Relaxed point defects in SrWN3 (P21/c)

Each is one defect in a periodic cell, named by the atoms that it adds and removes. Nearby atoms may have rearranged, and its site needn't be the most stable one. Unless it was free, the lattice is the bulk crystal's, which may come from another functional.

N in place of one Sr atom (N49Sr15W16, charge -3), loosely relaxed in r2SCAN:
80
Lattice="-6.0648 5.6285 7.0266 6.0648 5.6285 -7.0266 -8.285 5.6285 -7.7559" pbc="T T T"
N -2.718 9.629 -11.5
N -5.263 8.858 -10.677
Sr -0.46 9.96 -10.052
W -3.679 9.764 -10.014
N -3.615 11.618 -9.557
N -2.496 8.881 -8.779
Sr -5.8 12.787 -8.837
Sr -5.952 7.124 -8.604
W -2.65 6.978 -8.531
Sr 1.242 7.11 -8.292
N -5.471 9.821 -8.123
N -8.021 10.871 -7.315
N -8.145 16.438 -7.324
N -3.546 6.896 -6.998
N -3.311 12.637 -6.954
N -0.812 10.844 -6.904
N 3.452 7.035 -6.847
W -6.539 9.887 -6.689
W -6.669 15.487 -6.686
Sr -3.265 9.765 -6.474
N -6.845 8.046 -6.282
W 0.689 9.852 -6.338
N -6.791 13.573 -6.345
N 0.364 7.997 -5.952
Sr 3.826 4.793 -5.565
N -5.461 10.799 -5.369
N -5.66 5.184 -5.337
Sr -9.045 12.62 -5.216
N 1.28 5.131 -4.982
W -5.74 12.683 -5.008
W -5.883 7.069 -4.938
Sr -1.903 6.895 -4.791
N -8.786 10.014 -4.592
W 1.336 7.015 -4.548
N -4.311 8.03 -4.416
N -4.274 13.715 -4.396
N -1.777 4.1 -4.268
N 3.034 8.179 -4.189
N -1.737 9.747 -4.234
N 3.15 6.783 -3.92
N -11.324 8.944 -3.684
N -6.789 12.682 -3.574
N -6.776 7.133 -3.406
N -4.17 8.779 -3.275
N -4.171 3.187 -3.249
N 0.282 7.187 -3.098
W -9.785 9.908 -3.137
Sr -6.527 9.934 -3.062
N -9.93 11.82 -2.758
W -2.623 4.193 -2.699
W -2.659 9.818 -2.706
Sr 0.639 9.946 -2.683
Sr 0.673 4.319 -2.638
N -2.705 11.759 -2.483
N -2.597 6.111 -2.417
N -8.679 8.941 -1.914
N -1.384 3.285 -1.542
W -8.532 7.03 -1.511
N -1.515 8.945 -1.468
Sr -4.696 7.116 -1.289
W -1.553 1.372 -1.222
W -1.441 7.022 -1.167
N -11.657 9.913 -1.077
N -6.989 5.982 -0.996
N -7.192 11.557 -1.041
N -4.326 4.233 -0.755
N -4.473 9.907 -0.759
N 0.14 6.025 -0.66
N -7.093 10.743 0.049
N -2.343 6.826 0.343
Sr -9.463 9.703 0.523
W -5.569 9.783 0.639
Sr -2.039 3.967 0.961
N -5.698 7.893 1.028
N -4.337 5.158 2.029
Sr -7.893 6.927 2.231
W -4.587 7.045 2.361
N -3.136 8.123 2.953
N -5.635 7.049 3.803
N -6.111 5.959 6.373

N in place of one Sr atom (N49Sr15W16, charge -2, atomic moments summing to 0.7 μB), loosely relaxed in r2SCAN:
80
Lattice="-6.0648 5.6285 7.0266 6.0648 5.6285 -7.0266 -8.285 5.6285 -7.7559" pbc="T T T"
N -2.73 9.642 -11.52
N -5.26 8.841 -10.682
Sr -0.468 9.974 -10.067
W -3.686 9.773 -10.035
N -3.622 11.629 -9.551
N -2.512 8.884 -8.798
Sr -5.788 12.773 -8.719
Sr -5.973 7.141 -8.614
W -2.656 6.984 -8.518
Sr 1.219 7.116 -8.353
N -5.516 9.848 -8.135
N -8.059 10.894 -7.291
N -8.136 16.454 -7.32
N -3.565 6.914 -6.994
N -3.347 12.666 -6.962
N -0.83 10.854 -6.889
N 3.4 7.042 -6.814
W -6.566 9.901 -6.687
W -6.662 15.501 -6.687
Sr -3.287 9.76 -6.479
N -6.852 8.057 -6.283
W 0.664 9.849 -6.338
N -6.782 13.588 -6.329
N 0.344 7.965 -5.998
Sr 3.844 4.636 -5.706
N -5.469 10.808 -5.38
N -5.649 5.197 -5.346
Sr -9.019 12.606 -5.196
N 1.367 5.099 -5.021
W -5.72 12.693 -5.005
W -5.876 7.08 -4.946
Sr -1.907 6.899 -4.782
W 1.36 6.999 -4.678
N -8.78 9.997 -4.586
N -4.299 8.047 -4.44
N -4.246 13.721 -4.396
N -1.739 4.121 -4.245
N -1.696 9.748 -4.221
N 2.964 8.102 -4.043
N 3.249 6.8 -3.937
N -11.309 8.907 -3.637
N -6.763 12.692 -3.566
N -6.757 7.142 -3.408
N -4.157 3.207 -3.258
N -4.147 8.789 -3.299
N 0.363 7.113 -3.204
W -9.757 9.907 -3.116
Sr -6.497 9.942 -3.061
W -2.611 4.199 -2.692
Sr 0.673 4.336 -2.662
W -2.644 9.816 -2.71
Sr 0.642 9.952 -2.665
N -9.921 11.803 -2.75
N -2.703 11.757 -2.474
N -2.61 6.118 -2.401
N -8.649 8.962 -1.907
N -1.388 3.286 -1.513
W -8.541 7.036 -1.504
N -1.498 8.94 -1.453
Sr -4.736 7.119 -1.317
W -1.59 1.38 -1.189
W -1.497 7.027 -1.117
N -11.653 9.909 -1.083
N -7.02 5.979 -0.981
N -7.198 11.57 -1.019
N -4.356 4.242 -0.751
N -4.484 9.894 -0.791
N 0.091 6.052 -0.637
N -7.089 10.752 0.062
N -2.43 6.858 0.377
Sr -9.46 9.712 0.539
W -5.56 9.78 0.623
Sr -2.061 3.972 0.98
N -5.679 7.893 1.022
N -4.344 5.109 2.036
Sr -7.871 6.933 2.235
W -4.561 7.026 2.339
N -3.116 8.099 2.952
N -5.6 7.041 3.782
N -6.141 5.976 6.391

N in place of one W atom (N49Sr16W15, charge +1), loosely relaxed in r2SCAN:
80
Lattice="-6.0648 5.6285 7.0266 6.0648 5.6285 -7.0266 -8.285 5.6285 -7.7559" pbc="T T T"
N -2.334 10.923 -14.04
N -2.512 9.795 -11.604
N -5.054 8.755 -10.772
W -3.582 9.806 -10.172
Sr -0.272 9.95 -10.045
N -3.863 11.694 -9.859
N -2.484 8.848 -8.885
Sr -6.087 7.063 -8.673
W -2.768 6.963 -8.574
Sr -6.028 12.786 -8.606
Sr 1.058 7.11 -8.345
N -5.727 9.864 -8.198
N -3.886 6.971 -7.195
N -8.211 10.906 -7.153
N -3.849 12.584 -6.982
N -1.044 10.834 -6.789
N -1.213 5.258 -6.73
W -6.675 9.866 -6.699
W -6.837 15.5 -6.561
Sr -3.419 9.728 -6.535
N 3.302 7.139 -6.403
N -6.829 7.991 -6.262
W 0.441 9.825 -6.234
N -6.772 13.584 -6.247
N 0.417 7.873 -5.873
N -5.564 5.129 -5.451
N -5.581 10.732 -5.416
Sr -8.869 12.69 -5.169
W -5.594 7.039 -5.11
W -5.583 12.656 -5.07
N 1.508 5.156 -5.015
Sr -8.837 6.975 -4.987
W 1.644 7.023 -4.776
Sr -1.722 6.897 -4.692
N -4.074 8.064 -4.536
N -8.861 10.08 -4.499
N -4.081 13.72 -4.51
N -1.371 4.208 -4.155
N -1.531 9.871 -4.16
N -11.293 9.183 -3.789
N -9.683 10.461 -3.68
N -6.486 7.028 -3.585
N -6.516 12.675 -3.545
N -3.933 3.182 -3.377
N -4.045 8.821 -3.404
N 0.91 7.178 -3.148
Sr -6.596 9.908 -3.008
N -9.807 11.521 -2.937
W -2.465 4.185 -2.754
W -2.595 9.84 -2.737
Sr 0.838 4.329 -2.61
Sr 0.619 10.01 -2.555
N -2.738 6.075 -2.382
N -2.776 11.719 -2.222
N -8.412 8.63 -1.78
N -1.507 8.893 -1.455
N -1.413 3.243 -1.413
W -8.825 6.927 -1.412
Sr -5.017 7.174 -1.294
W -1.72 7.014 -1.054
N -12.13 9.932 -1.127
W -1.765 1.427 -0.91
N -7.251 5.915 -0.902
N -7.407 11.601 -0.847
N -4.683 4.22 -0.708
N -4.852 9.922 -0.739
N -0.204 6.043 -0.484
N -0.282 0.424 -0.369
Sr -9.615 9.655 0.224
N -2.786 7.008 0.375
Sr -2.315 4.284 0.819
W -5.74 9.844 0.795
Sr -2.418 9.75 0.89
N -5.745 7.944 1.137
N -4.473 5.096 2.035
Sr -7.842 6.93 2.308
W -4.534 7.024 2.328
N -2.998 8.057 2.859
N -2.736 2.778 3.136
N -5.404 7.08 3.874

N in place of one W atom (N49Sr16W15, charge -1), loosely relaxed in r2SCAN:
80
Lattice="-6.0648 5.6285 7.0266 6.0648 5.6285 -7.0266 -8.285 5.6285 -7.7559" pbc="T T T"
N -2.331 10.984 -14.005
N -2.499 9.77 -11.614
N -5.084 8.821 -10.812
W -3.583 9.785 -10.186
Sr -0.285 9.917 -10.016
N -3.83 11.671 -9.807
N -2.577 8.682 -8.952
Sr -6.133 7.042 -8.682
W -2.89 6.782 -8.624
Sr -5.995 12.896 -8.637
Sr 1.075 7.058 -8.286
N -5.696 9.842 -8.213
N -3.958 6.857 -7.2
N -8.189 10.896 -7.176
N -3.841 12.566 -6.928
N -1.048 10.747 -6.81
N -1.175 5.3 -6.708
W -6.659 9.864 -6.72
N 3.325 7.105 -6.563
Sr -3.404 9.645 -6.581
W -6.876 15.495 -6.502
N -6.822 7.993 -6.264
W 0.508 9.841 -6.268
N -6.777 13.559 -6.224
N 0.441 7.951 -5.816
N -5.576 5.103 -5.404
N -5.564 10.713 -5.43
W -5.601 7.023 -5.11
Sr -8.887 12.565 -5.132
W -5.551 12.641 -5.079
N 1.557 5.262 -4.983
Sr -8.902 7.125 -4.911
Sr -1.65 6.934 -4.641
W 1.71 7.208 -4.611
N -4.063 8.041 -4.551
N -8.927 9.919 -4.507
N -4.049 13.724 -4.512
N -1.513 9.85 -4.166
N -1.388 4.255 -4.135
N -11.138 9.395 -3.795
N -9.951 10.177 -3.763
N -6.468 7.053 -3.569
N -6.445 12.64 -3.531
N -3.945 3.194 -3.37
N -4.04 8.816 -3.42
N 0.787 7.256 -3.087
Sr -6.679 9.907 -3.048
N -9.997 11.329 -2.948
W -2.587 9.842 -2.751
W -2.48 4.209 -2.73
Sr 0.83 4.366 -2.599
Sr 0.708 10.023 -2.627
N -2.719 6.11 -2.359
N -2.757 11.735 -2.33
N -8.387 8.598 -1.707
N -1.386 3.287 -1.425
W -8.81 6.891 -1.364
N -1.511 8.921 -1.439
Sr -5.021 7.221 -1.288
N -12.211 9.926 -1.087
W -1.715 1.425 -1.006
W -1.704 7.043 -1.028
N -7.24 5.869 -0.922
N -7.47 11.552 -0.868
N -4.617 4.227 -0.751
N -4.8 9.972 -0.71
N -0.164 6.085 -0.475
N -0.255 0.418 -0.386
Sr -9.571 9.656 0.323
N -2.774 7.021 0.396
W -5.672 9.936 0.84
Sr -2.29 4.203 0.867
Sr -2.387 9.824 0.918
N -5.74 8.017 1.14
N -4.477 5.197 1.988
Sr -7.83 6.905 2.267
W -4.527 7.09 2.312
N -2.966 8.087 2.827
N -2.872 2.804 2.97
N -5.4 7.124 3.87

N in place of one W atom (N49Sr16W15, charge -3), loosely relaxed in r2SCAN:
80
Lattice="-6.0648 5.6285 7.0266 6.0648 5.6285 -7.0266 -8.285 5.6285 -7.7559" pbc="T T T"
N -2.262 10.928 -14.106
N -2.598 9.756 -11.56
N -5.197 8.875 -10.713
W -3.637 9.84 -10.097
Sr -0.331 9.981 -10.008
N -3.791 11.734 -9.8
Sr -5.872 7.032 -8.74
N -2.516 9.1 -8.723
Sr -5.97 12.849 -8.704
Sr 1.181 7.066 -8.356
W -2.661 7.171 -8.37
N -5.643 9.923 -8.171
N -8.221 10.821 -7.255
N -3.793 7.053 -6.943
N -3.87 12.526 -6.895
N -1.006 5.271 -6.773
N 3.386 6.962 -6.744
W -6.681 9.851 -6.728
N -1.021 10.799 -6.737
W -6.803 15.49 -6.587
Sr -3.436 9.773 -6.356
N -6.805 7.966 -6.32
W 0.518 9.819 -6.274
N -6.84 13.564 -6.291
N 0.342 7.92 -5.931
N -5.567 5.124 -5.434
N -5.726 10.76 -5.359
W -5.608 7.052 -5.112
Sr -9.002 12.492 -5.093
W -5.609 12.698 -5.101
Sr -8.924 6.994 -5.005
N 1.62 5.125 -4.928
Sr -1.786 6.918 -4.741
W 1.504 7.035 -4.682
N -9.226 9.662 -4.715
N -4.07 13.762 -4.553
N -4.13 8.096 -4.453
N -1.474 4.246 -4.172
N 3.049 8.02 -4.248
N -1.563 9.734 -4.168
N -11.157 8.762 -3.79
N -10.08 9.554 -3.72
N -6.548 7.03 -3.607
N -6.447 12.839 -3.533
N -3.994 3.221 -3.398
N -4.112 8.876 -3.337
N 0.595 7.153 -3.146
Sr -7.194 10.147 -3.078
W -2.533 4.227 -2.743
W -2.587 9.828 -2.719
N -9.579 12.082 -2.723
Sr 0.748 4.338 -2.592
Sr 0.738 9.927 -2.634
N -2.686 11.745 -2.455
N -2.758 6.134 -2.362
N -8.338 8.61 -1.563
N -1.424 3.281 -1.478
N -1.483 8.915 -1.411
W -8.795 6.906 -1.302
Sr -5.031 7.309 -1.348
W -1.609 1.378 -1.126
W -1.675 7.025 -1.051
N -12.068 9.931 -1.141
N -7.227 11.643 -0.885
N -4.614 4.235 -0.761
N -7.181 5.995 -0.796
N -0.127 6.031 -0.56
N -4.571 9.922 -0.65
N -0.124 0.388 -0.483
Sr -9.516 9.78 0.293
N -2.653 6.977 0.437
Sr -2.31 4.071 0.85
W -5.585 9.87 0.808
Sr -2.338 9.757 0.972
N -5.706 7.948 1.141
N -4.431 5.109 2.038
Sr -7.825 6.952 2.241
W -4.541 7.028 2.366
N -3.045 8.069 2.963
N -5.502 7.053 3.872

N in place of one W atom (N49Sr16W15, charge -5), loosely relaxed in r2SCAN:
80
Lattice="-6.0648 5.6285 7.0266 6.0648 5.6285 -7.0266 -8.285 5.6285 -7.7559" pbc="T T T"
N -2.249 10.895 -14.125
N -2.393 9.631 -11.64
N -5.05 8.758 -10.775
N -5.403 14.099 -10.469
W -3.423 9.658 -10.189
Sr -0.176 10.012 -9.914
N -3.694 11.544 -9.712
Sr -5.875 7.055 -8.718
N -2.247 9.094 -8.731
W -2.562 7.161 -8.602
Sr -5.821 12.656 -8.522
Sr 1.201 7.074 -8.238
N -5.68 9.717 -8.104
N -8.141 10.917 -7.329
N -3.716 7.101 -7.224
N -3.647 12.515 -6.918
N -1.095 5.225 -6.83
N -0.937 10.872 -6.769
N 3.524 7.062 -6.668
W -6.722 9.854 -6.669
Sr -3.406 9.766 -6.508
W -6.776 15.552 -6.495
N -6.698 13.605 -6.271
N -7.102 8.03 -6.157
W 0.478 9.763 -6.203
N 0.03 7.9 -6.008
N -5.653 10.797 -5.394
N -5.539 5.231 -5.334
Sr -8.927 12.601 -5.323
W -5.876 7.102 -4.971
W -5.558 12.709 -5.038
N 1.56 5.098 -4.89
Sr -2.104 6.84 -4.918
N -9.197 10.19 -4.674
W 1.067 6.995 -4.596
Sr -9.31 7.573 -4.575
N -4.378 8.159 -4.463
N -4.028 13.773 -4.549
N -1.688 9.822 -4.286
N -1.406 4.176 -4.239
N 2.425 7.87 -3.737
N -9.929 10.768 -3.669
N -6.76 7.03 -3.45
N -6.403 12.825 -3.479
N -3.906 3.209 -3.389
N -4.224 8.932 -3.339
N -0.089 6.979 -3.197
Sr -6.917 10.094 -3.074
N -9.3 11.655 -2.947
W -2.436 4.202 -2.789
W -2.641 9.877 -2.79
Sr 0.848 4.237 -2.594
Sr 0.789 9.881 -2.583
N -2.795 6.088 -2.465
N -2.676 11.77 -2.393
N -8.524 8.607 -1.867
N -1.345 3.312 -1.466
N -1.538 8.96 -1.538
W -8.652 6.876 -1.388
W -1.49 7.01 -1.354
Sr -4.81 7.308 -1.23
W -1.545 1.414 -1.106
N -11.981 10.072 -1.013
N -7.2 11.564 -0.97
N -6.972 6.047 -0.864
N 0.063 5.994 -0.741
N -4.569 4.121 -0.648
N -4.621 9.919 -0.603
Sr -9.559 9.736 0.096
N -2.34 6.913 0.233
Sr -2.314 4.252 0.822
Sr -2.369 9.807 0.948
W -5.651 9.851 0.866
N -5.71 7.923 1.168
N -4.418 5.089 2.097
Sr -7.848 6.922 2.194
W -4.587 6.978 2.429
N -3.039 7.959 2.92
N -5.521 7.044 3.957
N -6.147 5.993 6.539

N in place of one W atom (N49Sr16W15, charge -2, atomic moments summing to 0.7 μB), loosely relaxed in r2SCAN:
80
Lattice="-6.0648 5.6285 7.0266 6.0648 5.6285 -7.0266 -8.285 5.6285 -7.7559" pbc="T T T"
N -2.22 10.896 -14.17
N -2.66 9.789 -11.59
N -5.218 8.864 -10.695
W -3.671 9.861 -10.108
Sr -0.354 9.979 -10.016
N -3.807 11.754 -9.816
N -2.533 9.08 -8.784
Sr -5.868 7.059 -8.719
Sr -5.969 12.802 -8.663
W -2.645 7.149 -8.407
Sr 1.198 7.105 -8.328
N -5.671 9.931 -8.164
N -8.239 10.845 -7.191
N -3.755 7.073 -6.963
N -3.833 12.558 -6.93
N -0.993 5.281 -6.781
N -1.014 10.81 -6.759
N 3.441 6.974 -6.727
W -6.687 9.859 -6.708
W -6.765 15.486 -6.613
Sr -3.434 9.772 -6.404
N -6.84 7.98 -6.302
N -6.843 13.572 -6.28
W 0.506 9.829 -6.247
N 0.352 7.923 -5.907
N -5.571 5.138 -5.432
N -5.703 10.763 -5.353
Sr -8.924 6.877 -5.073
W -5.638 7.059 -5.091
Sr -8.996 12.576 -5.059
W -5.632 12.702 -5.073
N 1.623 5.144 -4.934
Sr -1.815 6.921 -4.777
W 1.502 7.039 -4.662
N -9.201 9.679 -4.603
N -4.111 13.755 -4.519
N -4.175 8.112 -4.442
N -1.502 4.234 -4.201
N 3.074 8.039 -4.233
N -1.584 9.748 -4.178
N -11.145 8.747 -3.762
N -10.088 9.483 -3.752
N -6.595 7.017 -3.601
N -6.519 12.812 -3.531
N -4.022 3.224 -3.375
N -4.154 8.897 -3.331
N 0.605 7.149 -3.125
Sr -6.887 10.07 -2.992
W -2.54 4.23 -2.76
W -2.603 9.836 -2.726
N -9.606 12.008 -2.713
Sr 0.742 4.337 -2.593
Sr 0.706 9.94 -2.604
N -2.74 6.134 -2.375
N -2.689 11.748 -2.439
N -8.324 8.64 -1.606
N -1.432 3.289 -1.492
N -1.496 8.92 -1.428
W -8.772 6.928 -1.341
Sr -4.994 7.256 -1.314
W -1.586 1.385 -1.139
W -1.659 7.026 -1.06
N -11.968 9.895 -1.133
N -7.191 11.648 -0.895
N -7.183 5.979 -0.825
N -4.603 4.244 -0.722
N -4.594 9.921 -0.667
N -0.134 6.023 -0.523
Sr -9.503 9.784 0.273
N -2.657 6.986 0.413
Sr -2.327 4.105 0.809
W -5.59 9.871 0.805
Sr -2.336 9.74 0.947
N -5.716 7.946 1.137
N -4.434 5.107 2.064
Sr -7.855 6.954 2.225
W -4.568 7.031 2.38
N -3.076 8.072 2.971
N -5.546 7.056 3.872
N -6.158 6.009 6.497

N in place of one W atom (N49Sr16W15, charge -4, atomic moments summing to 0.8 μB), loosely relaxed in r2SCAN:
80
Lattice="-6.0648 5.6285 7.0266 6.0648 5.6285 -7.0266 -8.285 5.6285 -7.7559" pbc="T T T"
N -2.261 10.903 -14.121
N -2.418 9.688 -11.668
N -5.01 8.747 -10.745
N -5.395 14.136 -10.477
W -3.459 9.747 -10.221
Sr -0.188 9.979 -9.917
N -3.726 11.597 -9.773
N -2.356 8.996 -8.84
W -2.546 7.049 -8.575
Sr -5.923 7.061 -8.636
Sr -5.831 12.692 -8.533
Sr 1.218 7.066 -8.227
N -5.679 9.731 -8.09
N -8.141 10.926 -7.325
N -3.713 6.988 -7.208
N -3.639 12.498 -6.96
N -1.106 5.207 -6.764
N -0.978 10.846 -6.791
N 3.5 7.06 -6.69
W -6.725 9.865 -6.656
Sr -3.414 9.746 -6.537
W -6.788 15.559 -6.488
N -6.682 13.612 -6.255
N -7.089 8.031 -6.162
W 0.452 9.758 -6.202
N 0.035 7.892 -5.998
N -5.637 10.793 -5.385
Sr -8.912 12.631 -5.379
N -5.558 5.227 -5.314
W -5.55 12.7 -5.026
N 1.56 5.1 -4.878
Sr -2.104 6.85 -4.906
W -5.9 7.095 -4.946
N -9.162 10.195 -4.695
W 1.074 7.005 -4.579
Sr -9.309 7.614 -4.612
N -4.011 13.757 -4.561
N -4.397 8.14 -4.442
N -1.689 9.805 -4.313
N -1.365 4.159 -4.24
N 2.436 7.908 -3.757
N -9.917 10.779 -3.733
N -6.378 12.816 -3.458
N -3.89 3.208 -3.41
N -6.816 7.027 -3.44
N -4.223 8.923 -3.329
N -0.076 6.986 -3.179
Sr -6.87 10.095 -3.042
N -9.261 11.683 -2.984
W -2.416 4.192 -2.803
W -2.634 9.871 -2.81
Sr 0.857 4.24 -2.566
Sr 0.793 9.897 -2.569
N -2.78 6.075 -2.468
N -2.661 11.762 -2.407
N -8.505 8.639 -1.839
N -1.341 3.318 -1.463
N -1.542 8.959 -1.547
W -8.647 6.897 -1.429
W -1.491 7.012 -1.354
Sr -4.813 7.288 -1.228
W -1.545 1.417 -1.111
N -11.991 10.086 -1.006
N -7 6.025 -0.882
N -7.189 11.567 -0.891
N 0.069 6.01 -0.735
N -4.602 4.116 -0.648
N -4.65 9.92 -0.584
N -2.342 6.912 0.234
Sr -9.573 9.692 0.152
Sr -2.331 4.268 0.812
W -5.65 9.84 0.903
Sr -2.372 9.843 0.909
N -5.668 7.906 1.186
N -4.454 5.111 2.09
Sr -7.839 6.898 2.177
W -4.555 6.991 2.452
N -2.991 7.978 2.92
N -5.482 7.063 3.979
N -6.154 5.995 6.541
